Relaxed crystal structures

SiS2 (P42/nmc), relaxed in HSE06:
{"group": "P4_2/nmc", "origin": 2, "cell": {"a": 3.364, "c": 12.835}, "sites": [["Si", "2a", 0.75, 0.25, 0.75], ["S", "4d", 0.25, 0.25, 0.3541]]}

SiSe2 (Ibam), relaxed in HSE06:
{"group": "Ibam", "cell": {"a": 6.518, "b": 11.107, "c": 5.892}, "sites": [["Si", "4a", 0, 0, 0.25], ["Se", "8j", 0.1897, 0.1101, 0]]}

SiS2 (P42/mcm), relaxed in HSE06:
{"group": "P4_2/mcm", "cell": {"a": 6.134, "c": 5.562}, "sites": [["Si", "2b", 0, 0, 0.25], ["S", "4i", 0.1861, 0.1861, 0]]}

SiS2 (I41/a), relaxed in HSE06:
{"group": "I4_1/a", "origin": 1, "cell": {"a": 5.579, "c": 23.294}, "sites": [["Si", "8e", 0, 0, 0.1249], ["S", "16f", 0.2014, 0.2495, 0.1746]]}

SiS2 (P42/nmc), relaxed in HSE06:
{"group": "P4_2/nmc", "origin": 1, "cell": {"a": 6.799, "c": 16.291}, "sites": [["Si", "8g", 0, 0.2446, 0.0725], ["S", "4c", 0, 0, 0.1562], ["S", "4d", 0, 0.5, 0.1509], ["S", "8f", 0.2585, 0.2585, 0]]}

SiS2 (Pna21), relaxed in HSE06:
{"group": "Pna2_1", "cell": {"a": 5.889, "b": 7.898, "c": 5.799}, "sites": [["Si", "4a", 0.0659, 0.1248, 0.375], ["S", "4a", 0.0446, 0.1128, 0.0057], ["S", "4a", 0.0889, 0.6465, 0.9886]]}
